Relaxed structures from a DFT study of gaseous SeO2F; name: fluorodioxoselenium

They can include metastable forms and fragments. An ion may have rearranged or come apart. Learned potentials proposed many of the starting structures.

The neutral form of SeO2F (1 F, 2 O and 1 Se atoms, doublet), relaxed in ωB97X-D3(BJ):
4
pbc="F F F"
Se -0.3 -0.001 -0.303
O 0.849 -0.944 -0.913
O -0.002 1.561 -0.08
F -0.546 -0.617 1.296

The cation of SeO2F (1 F, 2 O and 1 Se atoms, charge +1, singlet), relaxed in ωB97X-D3(BJ):
4
pbc="F F F"
Se -0.719 -0.148 -0.289
O 0.942 -0.276 -0.724
O 0.483 1.086 -0.276
F -0.706 -0.662 1.289

The anion of SeO2F (1 F, 2 O and 1 Se atoms, charge -1, singlet), relaxed in ωB97X-D3(BJ):
4
pbc="F F F"
Se 0.492 0.117 0.192
O 0.63 -0.894 -1.071
O -0.255 1.49 -0.25
F -0.867 -0.714 1.129
